Relaxed crystal structures

K2FeO3 (Cmcm), relaxed in r2SCAN:
{"group": "Cmcm", "cell": {"a": 12.243, "b": 6.095, "c": 5.714}, "sites": [["K", "8g", 0.1536, 0.2632, 0.25], ["Fe", "4c", 0, 0.8143, 0.25], ["O", "4a", 0, 0, 0], ["O", "8g", 0.1295, 0.698, 0.25]]}

K2ZnFeO4 (I-4), relaxed in r2SCAN:
{"group": "I-4", "cell": {"a": 5.809, "c": 6.981}, "sites": [["Fe", "2a", 0, 0, 0], ["Zn", "2c", 0, 0.5, 0.25], ["K", "2b", 0, 0, 0.5], ["K", "2d", 0, 0.5, 0.75], ["O", "8g", 0.1346, 0.244, 0.1084]]}

K2BeFeO4 (I-4), relaxed in r2SCAN:
{"group": "I-4", "cell": {"a": 5.53, "c": 6.826}, "sites": [["Fe", "2a", 0, 0, 0], ["Be", "2c", 0, 0.5, 0.25], ["K", "2b", 0, 0, 0.5], ["K", "2d", 0, 0.5, 0.75], ["O", "8g", 0.1009, 0.269, 0.1192]]}

K2LiFeO4 (C2), relaxed in r2SCAN:
{"group": "I2", "cell": {"a": 5.697, "b": 7.166, "c": 5.723, "beta": 95.14}, "sites": [["Fe", "2a", 0, 0, 0], ["Li", "2b", 0, 0.2481, 0.5], ["K", "2a", 0, 0.5142, 0], ["K", "2b", 0, 0.7727, 0.5], ["O", "4c", 0.128, 0.1074, 0.7725], ["O", "4c", 0.2228, 0.8657, 0.1206]]}

RbK2FeO4 (Fmm2), relaxed in r2SCAN:
{"group": "Fmm2", "cell": {"a": 7.968, "b": 10.07, "c": 7.165}, "sites": [["Rb", "4a", 0, 0, 0], ["K", "8b", 0.25, 0.25, 0.1886], ["Fe", "4a", 0, 0, 0.5112], ["O", "8c", 0, 0.158, 0.411], ["O", "8d", 0.1694, 0, 0.6518]]}

K2FeO4 (C2/m), relaxed in r2SCAN:
{"group": "C2/m", "cell": {"a": 12.055, "b": 5.73, "c": 7.429, "beta": 115.86}, "sites": [["K", "4i", 0.5245, 0, 0.2459], ["K", "4i", 0.8461, 0, 0.2499], ["Fe", "4i", 0.1788, 0, 0.2185], ["O", "4i", 0.3291, 0, 0.3561], ["O", "4i", 0.1018, 0, 0.3542], ["O", "8j", 0.1429, 0.2325, 0.0762]]}

K2CoFeO4 (I-4), relaxed in r2SCAN:
{"group": "I-4", "cell": {"a": 5.729, "c": 7.331}, "sites": [["Fe", "2a", 0, 0, 0], ["Co", "2c", 0, 0.5, 0.25], ["K", "2b", 0, 0, 0.5], ["K", "2d", 0, 0.5, 0.75], ["O", "8g", 0.1253, 0.2425, 0.1339]]}
